Relaxed crystal structures

Mg6GaPb2 (P-62m), relaxed in r2SCAN:
{"group": "P-62m", "cell": {"a": 7.639, "c": 4.102}, "sites": [["Mg", "3f", 0.3767, 0, 0], ["Mg", "3g", 0.7562, 0, 0.5], ["Ga", "1a", 0, 0, 0], ["Pb", "2d", "1/3", "2/3", 0.5]]}

Mg6AuPb2 (P-62m), relaxed in r2SCAN:
{"group": "P-62m", "cell": {"a": 7.977, "c": 3.691}, "sites": [["Mg", "3f", 0.3607, 0, 0], ["Mg", "3g", 0.7502, 0, 0.5], ["Au", "1a", 0, 0, 0], ["Pb", "2d", "1/3", "2/3", 0.5]]}

La6Mg2Ag (P-62m), relaxed in r2SCAN:
{"group": "P-62m", "cell": {"a": 9.555, "c": 3.672}, "sites": [["La", "3f", 0.3796, 0, 0], ["La", "3g", 0.7265, 0, 0.5], ["Ag", "1a", 0, 0, 0], ["Mg", "2d", "1/3", "2/3", 0.5]]}

LaMgZn (P-62m), relaxed in r2SCAN:
{"group": "P-62m", "cell": {"a": 7.46, "c": 4.712}, "sites": [["La", "3f", 0.4207, 0, 0], ["Mg", "3g", 0.7631, 0, 0.5], ["Zn", "1a", 0, 0, 0], ["Zn", "2d", "1/3", "2/3", 0.5]]}

LaMgHg (P-62m), relaxed in r2SCAN:
{"group": "P-62m", "cell": {"a": 7.706, "c": 4.75}, "sites": [["La", "3f", 0.4209, 0, 0], ["Mg", "3g", 0.7637, 0, 0.5], ["Hg", "1a", 0, 0, 0], ["Hg", "2d", "1/3", "2/3", 0.5]]}

NaMgPb (P-62m), relaxed in PBE:
{"group": "P-62m", "cell": {"a": 8.697, "c": 3.699}, "sites": [["Na", "3f", 0.3758, 0, 0], ["Mg", "3g", 0.7092, 0, 0.5], ["Pb", "1a", 0, 0, 0], ["Pb", "2d", "1/3", "2/3", 0.5]]}

NaMgPb (P-62m), relaxed in r2SCAN:
{"group": "P-62m", "cell": {"a": 8.572, "c": 3.682}, "sites": [["Na", "3f", 0.3779, 0, 0], ["Mg", "3g", 0.7104, 0, 0.5], ["Pb", "1a", 0, 0, 0], ["Pb", "2d", "1/3", "2/3", 0.5]]}

LiMgPb (P-62m), relaxed in r2SCAN:
{"group": "P-62m", "cell": {"a": 8.188, "c": 3.557}, "sites": [["Li", "3f", 0.3735, 0, 0], ["Mg", "3g", 0.7093, 0, 0.5], ["Pb", "1a", 0, 0, 0], ["Pb", "2d", "1/3", "2/3", 0.5]]}

Li3Mg3GaPb2 (P-62m), relaxed in r2SCAN:
{"group": "P-62m", "cell": {"a": 8.083, "c": 3.355}, "sites": [["Li", "3f", 0.3663, 0, 0], ["Mg", "3g", 0.7293, 0, 0.5], ["Ga", "1a", 0, 0, 0], ["Pb", "2d", "1/3", "2/3", 0.5]]}

Na3Mg3HgPb2 (P-62m), relaxed in r2SCAN:
{"group": "P-62m", "cell": {"a": 8.515, "c": 3.602}, "sites": [["Na", "3f", 0.3781, 0, 0], ["Mg", "3g", 0.7258, 0, 0.5], ["Hg", "1a", 0, 0, 0], ["Pb", "2d", "1/3", "2/3", 0.5]]}

La2Mg (P-62m), relaxed in r2SCAN:
{"group": "P-62m", "cell": {"a": 9.822, "c": 3.54}, "sites": [["La", "3f", 0.3645, 0, 0], ["La", "3g", 0.6984, 0, 0.5], ["Mg", "1a", 0, 0, 0], ["Mg", "2d", "1/3", "2/3", 0.5]]}
